Relaxed structures: R3m GeTe(11-20) on I-42d MgGeAs2(001)

4 cells of GeTe(11-20) on 3 of MgGeAs2(001), with [2-201] along [100]; the film is strained by +4.3% and −2.0% in the plane and −1.5% along its normal. The learned potential PET-MAD placed the film on the substrate, for up to three pairs of terminations. DFT then relaxed up to 6 Å on each side of the interface, with the rest of the substrate held and the rest of the film rigid, and the same atoms of each slab alone.

The strained slab of R3m GeTe(11-20) alone (44 Ge and 44 Te atoms), relaxed in r2SCAN+rVV10:
88
Lattice="5.9442 0 0 0 17.8326 0 0 0 34.56" pbc="T T F"
Te 4.881 3.474 6.957
Te 4.878 7.931 6.956
Te 4.878 12.389 6.957
Te 4.88 16.848 6.957
Ge 1.576 3.482 7.237
Ge 1.574 7.939 7.236
Ge 1.573 12.397 7.237
Ge 1.575 16.856 7.237
Ge 4.741 1.073 8.816
Ge 4.74 5.531 8.816
Ge 4.741 9.988 8.816
Ge 4.74 14.447 8.816
Te 1.865 1.3 8.993
Te 1.864 5.758 8.992
Te 1.864 10.216 8.992
Te 1.863 14.674 8.992
Te 4.837 3.479 11.073
Te 4.837 7.938 11.073
Te 4.836 12.396 11.073
Te 4.84 16.854 11.073
Ge 1.633 3.186 11.207
Ge 1.633 7.644 11.208
Ge 1.632 12.102 11.207
Ge 1.636 16.56 11.207
Ge 4.702 0.872 13.155
Te 1.855 1.206 13.157
Ge 4.702 5.33 13.155
Te 1.855 5.664 13.157
Ge 4.702 9.788 13.155
Te 1.855 10.122 13.157
Ge 4.702 14.246 13.155
Te 1.855 14.581 13.157
Ge 1.73 3.101 15.213
Te 4.827 3.435 15.215
Ge 1.73 7.559 15.213
Te 4.827 7.893 15.215
Ge 1.73 12.017 15.213
Te 4.827 12.351 15.215
Ge 1.73 16.475 15.213
Te 4.827 16.809 15.215
Ge 4.702 0.872 17.27
Te 1.855 1.206 17.272
Ge 4.702 5.33 17.27
Te 1.855 5.664 17.272
Ge 4.702 9.788 17.27
Te 1.855 10.122 17.272
Ge 4.702 14.246 17.27
Te 1.855 14.581 17.272
Ge 1.73 3.101 19.328
Te 4.827 3.435 19.33
Ge 1.73 7.559 19.328
Te 4.827 7.893 19.33
Ge 1.73 12.017 19.328
Te 4.827 12.351 19.33
Ge 1.73 16.475 19.328
Te 4.827 16.809 19.33
Ge 4.702 0.872 21.386
Te 1.855 1.206 21.387
Ge 4.702 5.33 21.386
Te 1.855 5.664 21.387
Ge 4.702 9.788 21.386
Te 1.855 10.122 21.387
Ge 4.702 14.246 21.386
Te 1.855 14.58 21.387
Ge 1.632 3.179 23.358
Ge 1.632 7.637 23.358
Ge 1.632 12.095 23.358
Ge 1.632 16.553 23.358
Te 4.835 3.467 23.452
Te 4.835 7.925 23.452
Te 4.835 12.383 23.452
Te 4.835 16.842 23.452
Te 1.877 1.279 25.568
Te 1.877 5.737 25.568
Te 1.877 10.195 25.568
Te 1.877 14.653 25.568
Ge 4.749 1.059 25.779
Ge 4.749 5.517 25.779
Ge 4.749 9.975 25.779
Ge 4.749 14.433 25.779
Ge 1.616 3.45 27.325
Ge 1.616 7.908 27.325
Ge 1.616 12.366 27.325
Ge 1.616 16.824 27.325
Te 4.886 3.467 27.645
Te 4.886 7.925 27.645
Te 4.886 12.383 27.645
Te 4.886 16.841 27.645
